Relaxed point defects in TaMoC (C2/m)

Each is one defect in a periodic cell, named by the atoms that it adds and removes. Nearby atoms may have rearranged, and its site needn't be the most stable one. Unless it was free, the lattice is the bulk crystal's, which may come from another functional.

One interstitial O atom (C24Mo24OTa24), relaxed in LDA with the lattice free:
73
Lattice="2.551 -9.1613 -4.6652 -2.551 -9.1613 4.6652 -10.8038 0 -0.0054" pbc="T T T"
Mo -4.819 -9.164 -3.861
Mo 0.619 -10.697 -3.748
Mo 0.619 -7.631 -3.748
C -6.253 -10.703 -3.514
C -0.803 -9.164 -3.501
C -6.253 -7.625 -3.514
Ta -2.293 -10.705 -3.319
Ta -7.749 -9.164 -3.321
Ta -2.293 -7.623 -3.319
O -4.915 -9.164 -1.867
Ta -0.557 -15.269 -1.381
Ta -5.953 -13.758 -1.38
Ta -0.537 -12.23 -1.38
Ta -6.01 -10.743 -1.351
Ta -0.518 -9.164 -1.394
Ta -6.01 -7.585 -1.351
Ta -0.537 -6.098 -1.38
Ta -5.953 -4.569 -1.38
Ta -0.557 -3.058 -1.381
C -7.451 -15.283 -1.196
C -2.052 -13.747 -1.19
C -7.5 -12.279 -1.196
C -1.999 -10.705 -1.182
C -7.494 -9.164 -1.203
C -1.999 -7.622 -1.182
C -7.5 -6.049 -1.196
C -2.052 -4.58 -1.19
C -7.451 -3.044 -1.196
Mo -3.486 -15.271 -0.942
Mo -8.893 -13.76 -0.938
Mo -3.467 -12.221 -0.932
Mo -8.886 -10.703 -0.943
Mo -8.886 -7.625 -0.943
Mo -3.467 -6.106 -0.932
Mo -8.893 -4.567 -0.938
Mo -3.486 -3.056 -0.942
Mo -3.322 -9.164 -0.841
Mo -7.344 -15.283 0.917
Mo -1.936 -13.744 0.917
Mo -7.336 -12.23 0.908
Mo -1.913 -10.714 0.941
Mo -7.323 -9.164 0.906
Mo -1.913 -7.613 0.941
Mo -7.336 -6.097 0.908
Mo -1.936 -4.583 0.917
Mo -7.344 -3.045 0.917
C -3.363 -15.263 1.166
C -8.773 -13.75 1.169
C -3.366 -12.219 1.175
C -8.76 -10.696 1.155
C -3.325 -9.164 1.217
C -8.76 -7.631 1.155
C -3.366 -6.108 1.175
C -8.773 -4.577 1.169
C -3.363 -3.065 1.166
Ta -10.258 -9.164 1.328
Ta -10.285 -15.264 1.356
Ta -4.874 -13.739 1.354
Ta -10.269 -12.22 1.351
Ta -4.866 -10.688 1.379
Ta -4.866 -7.64 1.379
Ta -10.269 -6.108 1.351
Ta -4.874 -4.588 1.354
Ta -10.285 -3.063 1.356
Ta -8.492 -10.685 3.264
Ta -3.094 -9.164 3.306
Ta -8.492 -7.643 3.264
C -9.996 -9.164 3.374
C -4.6 -10.692 3.483
C -4.6 -7.636 3.483
Mo -11.426 -10.68 3.713
Mo -6.029 -9.164 3.729
Mo -11.426 -7.647 3.713
